Relaxed crystal structures

Li2Ni3Si3O10 (C2/c), relaxed in r2SCAN+U:
{"group": "C2/c", "cell": {"a": 15.406, "b": 4.711, "c": 10.155, "beta": 92.9}, "sites": [["Li", "8f", 0.056, 0.2053, 0.9718], ["Ni", "4c", 0.25, 0.25, 0], ["Ni", "8f", 0.1546, 0.2266, 0.7142], ["Si", "4e", 0, 0.1997, 0.25], ["Si", "8f", 0.1576, 0.3168, 0.404], ["O", "8f", 0.0458, 0.013, 0.1401], ["O", "8f", 0.0687, 0.4332, 0.3217], ["O", "8f", 0.1552, 0.0241, 0.8955], ["O", "8f", 0.1536, 0.4578, 0.5488], ["O", "8f", 0.2365, 0.4839, 0.3349]]}

NiGe(BO3)2 (R-3), relaxed in r2SCAN:
{"group": "R-3", "cell": {"a": 4.563, "c": 14.221}, "sites": [["Ni", "3a", 0, 0, 0], ["Ge", "3b", 0, 0, 0.5], ["B", "6c", 0, 0, 0.2437], ["O", "18f", 0.0201, 0.311, 0.2449]]}
